Relaxed structures: P63/mcm Ti5Si3(10-10) on R-3c AlF3(01-12)

2 cells of Ti5Si3(10-10) on 3 of AlF3(01-12), with [0001] along [01-1-1]; the film is strained by −2.1% and −3.3% in the plane and +1.9% along its normal. The learned potential PET-MAD placed the film on the substrate, for up to three pairs of terminations. DFT then relaxed up to 6 Å on each side of the interface, with the rest of the substrate held and the rest of the film rigid, and the same atoms of each slab alone.

The strained slab of P63/mcm Ti5Si3(10-10) alone (24 Si and 40 Ti atoms), relaxed in r2SCAN+rVV10:
64
Lattice="0 4.9969 0 -14.3854 0 0 0 0 25.6" pbc="T T F"
Ti -8.495 0.606 7.106
Ti -1.303 0.608 7.106
Ti -10.504 3.105 7.107
Ti -3.311 3.107 7.107
Ti -13.096 1.856 7.506
Ti -5.903 1.856 7.503
Ti -13.096 4.355 7.505
Ti -5.903 4.355 7.507
Si -10.886 0.607 7.898
Si -3.694 0.608 7.898
Si -8.113 3.104 7.899
Si -0.92 3.107 7.899
Si -7.281 0.608 9.344
Si -0.088 0.606 9.344
Si -11.719 3.106 9.344
Si -4.526 3.104 9.344
Ti -9.5 1.856 9.723
Ti -2.307 1.856 9.723
Ti -9.499 4.355 9.723
Ti -2.308 4.355 9.723
Ti -12.169 0.607 10.271
Ti -4.977 0.606 10.271
Ti -14.023 3.105 10.272
Ti -6.83 3.106 10.272
Si -10.241 0.609 11.897
Ti -7.606 0.606 11.895
Si -3.048 0.609 11.897
Ti -0.414 0.606 11.895
Ti -11.393 3.107 11.896
Si -8.758 3.104 11.897
Ti -4.201 3.106 11.896
Si -1.566 3.104 11.897
Ti -12.17 0.611 13.557
Ti -4.977 0.611 13.557
Ti -14.022 3.102 13.557
Ti -6.83 3.102 13.557
Ti -9.501 1.857 14.045
Ti -2.308 1.857 14.045
Ti -9.499 4.355 14.043
Ti -2.307 4.355 14.043
Si -7.303 0.606 14.476
Si -0.111 0.606 14.476
Si -11.698 3.11 14.478
Si -4.505 3.11 14.478
Si -10.886 0.604 15.848
Si -3.693 0.604 15.848
Si -8.117 3.105 15.847
Si -0.925 3.105 15.847
Ti -13.097 1.855 16.29
Ti -5.905 1.855 16.29
Ti -13.099 4.354 16.291
Ti -5.906 4.354 16.291
Ti -8.564 0.606 16.832
Ti -1.372 0.606 16.832
Ti -10.436 3.103 16.834
Ti -3.243 3.103 16.834
Ti -11.226 0.608 18.305
Ti -4.033 0.608 18.305
Ti -7.781 3.105 18.306
Ti -0.588 3.105 18.306
Si -13.83 0.608 18.473
Si -6.638 0.608 18.473
Si -12.364 3.106 18.471
Si -5.172 3.106 18.471

The interface (36 Al, 108 F, 24 Si and 40 Ti atoms), relaxed in r2SCAN+rVV10:
208
Lattice="0 4.9969 0 -14.3854 0 0 0 0 48" pbc="T T F"
F -10.074 1.122 7.061
F -5.279 1.122 7.061
F -0.484 1.122 7.061
F -12.867 2.048 8.442
F -8.072 2.048 8.442
F -3.277 2.048 8.442
F -13.28 4.502 8.387
F -8.485 4.502 8.387
F -3.69 4.502 8.387
Al -14.351 0.986 8.643
Al -9.556 0.986 8.643
Al -4.761 0.986 8.643
Al -11.992 3.463 8.992
Al -7.197 3.463 8.992
Al -2.402 3.463 8.992
F -10.959 4.879 9.104
F -6.164 4.879 9.104
F -1.369 4.879 9.104
F -10.535 2.482 9.153
F -5.74 2.482 9.153
F -0.945 2.482 9.153
F -13.918 0.884 10.496
F -9.123 0.884 10.496
F -4.327 0.884 10.496
F -12.534 3.39 10.636
F -7.738 3.39 10.636
F -2.943 3.39 10.636
F -11.033 1.811 11.937
F -6.238 1.811 11.937
F -1.443 1.811 11.937
F -10.551 4.304 11.934
F -5.755 4.304 11.934
F -0.96 4.304 11.934
Al -14.378 0.793 12.256
Al -9.583 0.793 12.256
Al -4.788 0.793 12.256
Al -11.983 3.288 12.336
Al -7.188 3.288 12.336
Al -2.393 3.288 12.336
F -13.429 2.273 12.653
F -8.634 2.273 12.653
F -3.839 2.273 12.653
F -12.944 4.771 12.653
F -8.149 4.771 12.653
F -3.354 4.771 12.653
F -10.075 0.692 14.033
F -5.28 0.692 14.033
F -0.485 0.692 14.033
F -11.503 3.191 14.033
F -6.708 3.191 14.033
F -1.913 3.191 14.033
F -12.944 1.61 15.412
F -8.149 1.61 15.412
F -3.354 1.61 15.412
F -13.429 4.108 15.412
F -8.634 4.108 15.412
F -3.839 4.108 15.412
Al -9.59 0.593 15.761
Al -4.795 0.593 15.761
Al 0 0.593 15.761
Al -11.988 3.092 15.761
Al -7.193 3.092 15.761
Al -2.398 3.092 15.761
F -10.547 2.075 16.11
F -5.752 2.075 16.11
F -0.957 2.075 16.11
F -11.031 4.573 16.11
F -6.236 4.573 16.11
F -1.441 4.573 16.11
F -13.901 0.494 17.49
F -9.106 0.494 17.49
F -4.311 0.494 17.49
F -12.472 2.993 17.49
F -7.677 2.993 17.49
F -2.882 2.993 17.49
F -11.031 1.412 18.869
F -6.236 1.412 18.869
F -1.441 1.412 18.869
F -10.547 3.911 18.869
F -5.752 3.911 18.869
F -0.957 3.911 18.869
Al -9.59 0.395 19.218
Al -4.795 0.395 19.218
Al 0 0.395 19.218
Al -11.988 2.894 19.218
Al -7.193 2.894 19.218
Al -2.398 2.894 19.218
F -13.429 1.877 19.567
F -8.634 1.877 19.567
F -3.839 1.877 19.567
F -12.944 4.376 19.567
F -8.149 4.376 19.567
F -3.354 4.376 19.567
F -10.075 0.297 20.947
F -5.28 0.297 20.947
F -0.485 0.297 20.947
F -11.503 2.795 20.947
F -6.708 2.795 20.947
F -1.913 2.795 20.947
F -8.134 1.198 22.309
F -3.329 1.202 22.277
F -3.848 3.68 22.278
F -12.952 1.219 22.435
F -13.438 3.702 22.367
F -8.634 3.708 22.365
Al -4.781 0.185 22.607
Al -9.585 0.207 22.696
Al -0.009 0.185 22.714
Al -11.978 2.71 22.721
Al -7.191 2.683 22.686
Al -2.398 2.686 22.665
F -10.535 1.702 23.023
F -5.726 1.666 23.014
F -0.96 1.672 23.049
F -11.037 4.201 23.021
F -6.235 4.186 22.989
F -1.466 4.18 23.008
F -4.212 0.097 24.275
F -9.14 0.132 24.435
F -7.663 2.504 24.407
F -2.873 2.636 24.41
F -13.985 0.018 24.487
F -12.381 2.646 24.502
F -5.725 3.517 25.436
F -10.977 1.032 25.874
F -1.484 1.02 25.874
Al -4.83 4.959 25.89
F -6.289 0.95 25.966
F -10.564 3.603 26.014
F -1.076 3.539 26.057
Al -9.525 0.054 26.233
Al -2.526 2.478 26.17
Al -7.129 2.571 26.162
Al -0.05 0.008 26.252
F -4.018 1.454 26.271
Al -11.96 2.493 26.282
F -8.097 4.045 26.334
F -13.421 1.448 26.458
F -8.588 1.567 26.548
F -3.541 3.971 26.514
F -13.041 3.937 26.715
F -6.293 3.096 27.648
F -2.497 2.151 27.847
F -11.451 2.249 27.939
Si -9.203 4.303 29.404
Si -7.628 1.268 29.547
Si -0.242 1.368 29.582
Ti -10.391 1.663 29.631
Ti -6.476 3.898 29.582
Si -1.759 4.263 29.55
Ti -2.97 1.604 29.699
Ti -13.558 3.974 29.723
Ti -3.781 4.056 31.148
Ti -5.648 1.512 31.165
Ti -11.005 4.076 31.247
Ti -12.821 1.523 31.293
Ti -8.34 2.793 31.541
Ti -1.118 2.8 31.631
Ti -8.349 0.276 31.741
Ti -1.113 0.306 31.782
Si -6.12 3.997 32.113
Si -10.51 1.585 32.174
Si -3.333 1.567 32.167
Si -13.313 4.014 32.208
Si -6.938 1.581 33.505
Si -9.706 3.986 33.53
Si -2.533 4.007 33.528
Si -14.124 1.577 33.563
Ti -4.742 0.288 33.941
Ti -11.906 0.293 33.967
Ti -11.913 2.787 33.99
Ti -4.736 2.787 33.967
Ti -7.388 4.056 34.45
Ti -9.241 1.514 34.48
Ti -2.063 1.525 34.473
Ti -0.219 4.058 34.495
Ti -13.827 1.547 36.121
Si -11.176 1.538 36.119
Ti -6.634 1.547 36.121
Si -3.984 1.538 36.119
Si -12.666 4.038 36.12
Ti -10.015 4.024 36.121
Si -5.473 4.038 36.12
Ti -2.822 4.024 36.121
Ti -9.251 1.535 37.73
Ti -2.058 1.535 37.73
Ti -7.398 4.039 37.732
Ti -0.205 4.039 37.732
Ti -11.922 0.288 38.289
Ti -4.729 0.288 38.289
Ti -11.921 2.787 38.285
Ti -4.728 2.787 38.285
Si -14.138 1.543 38.664
Si -6.946 1.543 38.664
Si -9.704 4.034 38.663
Si -2.512 4.034 38.663
Si -10.524 1.54 40.126
Si -3.331 1.54 40.126
Si -13.316 4.034 40.13
Si -6.124 4.034 40.13
Ti -8.325 0.287 40.471
Ti -1.133 0.287 40.471
Ti -8.325 2.788 40.478
Ti -1.132 2.788 40.478
Ti -12.895 1.538 40.901
Ti -5.703 1.538 40.901
Ti -10.945 4.038 40.902
Ti -3.753 4.038 40.902

The strained slab of P63/mcm Ti5Si3(10-10) alone (24 Si and 40 Ti atoms), relaxed in r2SCAN+rVV10:
64
Lattice="0 4.9969 0 -14.3854 0 0 0 0 25.6" pbc="T T F"
Si -7.593 1.388 7.097
Si -0.401 1.536 7.097
Si -1.858 3.891 7.097
Si -9.05 4.039 7.097
Ti -3.016 1.425 7.263
Ti -10.209 1.505 7.263
Ti -6.435 3.921 7.263
Ti -13.628 4.002 7.262
Ti -5.657 1.443 8.759
Ti -12.85 1.482 8.759
Ti -3.793 3.943 8.759
Ti -10.986 3.982 8.759
Ti -8.321 0.215 9.308
Ti -1.129 0.215 9.258
Ti -8.322 2.713 9.255
Ti -1.13 2.713 9.305
Si -3.339 1.447 9.738
Si -10.532 1.481 9.738
Si -6.112 3.944 9.738
Si -13.305 3.977 9.738
Si -14.118 1.452 11.11
Si -6.925 1.482 11.11
Si -9.718 3.947 11.11
Si -2.526 3.977 11.11
Ti -11.913 0.217 11.542
Ti -4.732 0.213 11.542
Ti -11.923 2.715 11.544
Ti -4.719 2.712 11.543
Ti -9.243 1.458 12.047
Ti -2.051 1.468 12.047
Ti -7.4 3.97 12.047
Ti -0.207 3.96 12.047
Ti -13.824 1.474 13.697
Si -11.173 1.464 13.695
Ti -6.631 1.474 13.697
Si -3.981 1.464 13.695
Si -12.663 3.965 13.695
Ti -10.012 3.95 13.696
Si -5.47 3.965 13.695
Ti -2.819 3.95 13.696
Ti -9.248 1.461 15.305
Ti -2.055 1.461 15.305
Ti -7.395 3.965 15.307
Ti -0.202 3.965 15.307
Ti -11.919 0.214 15.865
Ti -4.726 0.214 15.865
Ti -11.918 2.713 15.86
Ti -4.725 2.713 15.86
Si -14.135 1.47 16.239
Si -6.943 1.47 16.239
Si -9.701 3.961 16.238
Si -2.509 3.961 16.238
Si -10.521 1.466 17.701
Si -3.328 1.466 17.701
Si -13.313 3.96 17.706
Si -6.121 3.96 17.706
Ti -8.322 0.213 18.047
Ti -1.13 0.213 18.047
Ti -8.322 2.714 18.053
Ti -1.129 2.714 18.053
Ti -12.892 1.464 18.477
Ti -5.7 1.464 18.477
Ti -10.942 3.964 18.478
Ti -3.749 3.964 18.478

The interface (36 Al, 108 F, 24 Si and 40 Ti atoms), relaxed in r2SCAN+rVV10:
208
Lattice="0 4.9969 0 -14.3854 0 0 0 0 48" pbc="T T F"
F -10.074 1.122 7.061
F -5.279 1.122 7.061
F -0.484 1.122 7.061
F -12.867 2.048 8.442
F -8.072 2.048 8.442
F -3.277 2.048 8.442
F -13.28 4.502 8.387
F -8.485 4.502 8.387
F -3.69 4.502 8.387
Al -14.351 0.986 8.643
Al -9.556 0.986 8.643
Al -4.761 0.986 8.643
Al -11.992 3.463 8.991
Al -7.197 3.463 8.991
Al -2.402 3.463 8.991
F -10.959 4.879 9.104
F -6.164 4.879 9.104
F -1.369 4.879 9.104
F -10.535 2.482 9.153
F -5.74 2.482 9.153
F -0.945 2.482 9.153
F -13.918 0.884 10.496
F -9.123 0.884 10.496
F -4.327 0.884 10.496
F -12.534 3.39 10.636
F -7.738 3.39 10.636
F -2.943 3.39 10.636
F -11.033 1.811 11.937
F -6.238 1.811 11.937
F -1.443 1.811 11.937
F -10.551 4.304 11.934
F -5.755 4.304 11.934
F -0.96 4.304 11.934
Al -14.378 0.793 12.256
Al -9.583 0.793 12.256
Al -4.788 0.793 12.256
Al -11.983 3.288 12.335
Al -7.188 3.288 12.335
Al -2.393 3.288 12.335
F -13.429 2.273 12.653
F -8.634 2.273 12.653
F -3.839 2.273 12.653
F -12.944 4.771 12.653
F -8.149 4.771 12.653
F -3.354 4.771 12.653
F -10.075 0.692 14.032
F -5.28 0.692 14.032
F -0.485 0.692 14.032
F -11.503 3.191 14.032
F -6.708 3.191 14.032
F -1.913 3.191 14.032
F -12.944 1.61 15.412
F -8.149 1.61 15.412
F -3.354 1.61 15.412
F -13.429 4.108 15.412
F -8.634 4.108 15.412
F -3.839 4.108 15.412
Al -9.59 0.593 15.761
Al -4.795 0.593 15.761
Al 0 0.593 15.761
Al -11.988 3.092 15.761
Al -7.193 3.092 15.761
Al -2.398 3.092 15.761
F -10.547 2.075 16.11
F -5.752 2.075 16.11
F -0.957 2.075 16.11
F -11.031 4.573 16.11
F -6.236 4.573 16.11
F -1.441 4.573 16.11
F -13.901 0.494 17.489
F -9.106 0.494 17.489
F -4.311 0.494 17.489
F -12.472 2.993 17.489
F -7.677 2.993 17.489
F -2.882 2.993 17.489
F -11.031 1.412 18.869
F -6.236 1.412 18.869
F -1.441 1.412 18.869
F -10.547 3.911 18.869
F -5.752 3.911 18.869
F -0.957 3.911 18.869
Al -9.59 0.395 19.218
Al -4.795 0.395 19.218
Al 0 0.395 19.218
Al -11.988 2.894 19.218
Al -7.193 2.894 19.218
Al -2.398 2.894 19.218
F -13.429 1.877 19.567
F -8.634 1.877 19.567
F -3.839 1.877 19.567
F -12.944 4.376 19.567
F -8.149 4.376 19.567
F -3.354 4.376 19.567
F -10.075 0.297 20.947
F -5.28 0.297 20.947
F -0.485 0.297 20.947
F -11.503 2.795 20.947
F -6.708 2.795 20.947
F -1.913 2.795 20.947
F -3.34 1.216 22.281
F -13.428 3.705 22.35
F -3.847 3.698 22.295
F -12.935 1.214 22.368
F -8.151 1.209 22.373
F -8.643 3.718 22.363
Al -4.793 0.203 22.637
Al -9.589 0.199 22.733
Al -0.006 0.197 22.663
Al -11.974 2.701 22.696
Al -7.193 2.702 22.699
Al -2.399 2.698 22.661
F -10.536 1.69 23.04
F -5.74 1.696 23.016
F -0.945 1.684 23.013
F -11.046 4.196 23.035
F -6.247 4.197 22.998
F -1.452 4.193 23.01
F -4.27 0.123 24.306
F -13.97 0.076 24.403
F -7.682 2.602 24.432
F -2.796 2.595 24.391
F -9.189 0.093 24.518
F -12.38 2.616 24.47
F -5.747 3.578 25.601
F -6.29 0.956 25.705
F -1.481 1.019 25.95
Al -4.808 0.03 26.005
F -10.982 1.075 26.021
F -0.997 3.545 25.982
Al -0.032 0.024 26.114
F -10.559 3.567 26.062
Al -12.009 2.527 26.242
Al -7.09 2.511 26.159
Al -2.499 2.525 26.165
F -3.989 1.546 26.267
F -3.396 4.067 26.337
Al -9.535 0.029 26.351
F -13.472 1.479 26.441
F -13.011 4.021 26.509
F -8.521 1.489 26.596
F -8.088 3.963 26.569
F -6.009 2.446 27.643
F -2.458 2.425 27.861
F -11.896 2.453 28.037
Si -10.561 4.966 29.188
Si -3.482 4.954 29.304
Si -0.563 2.467 29.42
Ti -5.709 1.225 29.529
Si -7.934 2.457 29.535
Ti -5.707 3.688 29.529
Ti -12.808 1.205 29.639
Ti -12.806 3.727 29.619
Ti -2.998 2.457 29.998
Ti -10.231 2.468 30.148
Ti -8.287 4.956 30.24
Ti -1.104 4.961 30.23
Si -4.871 2.457 31.748
Si -12.083 2.468 31.822
Si -13.551 4.955 31.815
Ti -10.903 4.964 31.834
Si -6.342 4.956 31.794
Ti -0.353 2.458 31.917
Ti -3.708 4.956 31.879
Ti -7.514 2.458 31.956
Ti -10.137 2.46 33.472
Ti -2.941 2.459 33.463
Ti -8.266 4.958 33.499
Ti -1.077 4.958 33.509
Ti -12.803 1.21 33.993
Ti -5.604 1.211 33.973
Ti -12.803 3.711 33.993
Ti -5.603 3.706 33.972
Si -7.811 2.461 34.425
Si -0.618 2.461 34.425
Si -10.599 4.958 34.422
Si -3.406 4.958 34.422
Si -11.407 2.46 35.825
Si -4.214 2.46 35.825
Si -14.195 4.955 35.826
Si -7.003 4.955 35.826
Ti -9.206 1.21 36.233
Ti -2.013 1.21 36.233
Ti -9.205 3.708 36.237
Ti -2.012 3.708 36.237
Ti -13.73 2.456 36.739
Ti -6.538 2.456 36.739
Ti -11.87 4.956 36.739
Ti -4.677 4.956 36.739
Ti -11.155 2.458 38.353
Si -8.459 2.458 38.407
Ti -3.962 2.458 38.353
Si -1.266 2.458 38.407
Si -9.95 4.961 38.407
Ti -7.253 4.956 38.354
Si -2.757 4.961 38.407
Ti -0.06 4.956 38.354
Ti -13.746 2.468 40.094
Ti -6.553 2.468 40.094
Ti -11.855 4.965 40.095
Ti -4.662 4.965 40.095
Ti -9.208 1.214 40.59
Ti -2.016 1.214 40.59
Ti -9.204 3.711 40.585
Ti -2.011 3.711 40.585
Si -11.394 2.468 40.946
Si -4.202 2.468 40.946
Si -14.211 4.967 40.948
Si -7.018 4.967 40.948

The strained slab of P63/mcm Ti5Si3(10-10) alone (24 Si and 40 Ti atoms), relaxed in r2SCAN+rVV10:
64
Lattice="0 4.9969 0 -14.3854 0 0 0 0 25.6" pbc="T T F"
Si -7.792 2.443 6.95
Si -0.599 2.443 6.95
Si -10.598 4.941 6.95
Si -3.406 4.941 6.95
Ti -12.792 1.193 7.342
Ti -5.599 1.193 7.342
Ti -12.79 3.691 7.344
Ti -5.598 3.69 7.344
Ti -10.13 2.442 7.843
Ti -2.937 2.442 7.843
Ti -8.259 4.941 7.842
Ti -1.067 4.941 7.842
Si -12.037 2.44 9.502
Ti -7.517 2.442 9.548
Si -4.845 2.44 9.502
Ti -0.324 2.442 9.548
Si -13.545 4.941 9.502
Ti -10.873 4.939 9.548
Si -6.352 4.941 9.502
Ti -3.68 4.939 9.548
Ti -10.123 2.441 11.177
Ti -2.93 2.441 11.177
Ti -8.266 4.941 11.177
Ti -1.074 4.94 11.177
Ti -12.791 1.192 11.668
Ti -5.599 1.192 11.668
Ti -12.791 3.69 11.666
Ti -5.598 3.69 11.666
Si -7.801 2.443 12.102
Si -0.608 2.443 12.102
Si -10.589 4.939 12.1
Si -3.396 4.939 12.1
Si -11.397 2.442 13.502
Si -4.204 2.442 13.502
Si -14.185 4.937 13.503
Si -6.992 4.937 13.503
Ti -9.195 1.191 13.911
Ti -2.003 1.191 13.911
Ti -9.195 3.689 13.914
Ti -2.002 3.689 13.914
Ti -13.72 2.438 14.416
Ti -6.527 2.438 14.416
Ti -11.86 4.938 14.416
Ti -4.667 4.938 14.416
Ti -11.145 2.44 16.031
Ti -3.952 2.44 16.031
Ti -7.242 4.938 16.032
Ti -0.05 4.938 16.032
Si -8.449 2.439 16.084
Si -1.256 2.439 16.084
Si -9.94 4.943 16.085
Si -2.747 4.943 16.085
Ti -13.736 2.45 17.772
Ti -6.543 2.45 17.772
Ti -11.845 4.946 17.772
Ti -4.652 4.946 17.772
Ti -9.198 1.196 18.268
Ti -2.006 1.196 18.268
Ti -9.193 3.693 18.262
Ti -2.001 3.693 18.262
Si -11.384 2.45 18.623
Si -4.192 2.45 18.623
Si -14.201 4.948 18.626
Si -7.008 4.948 18.626
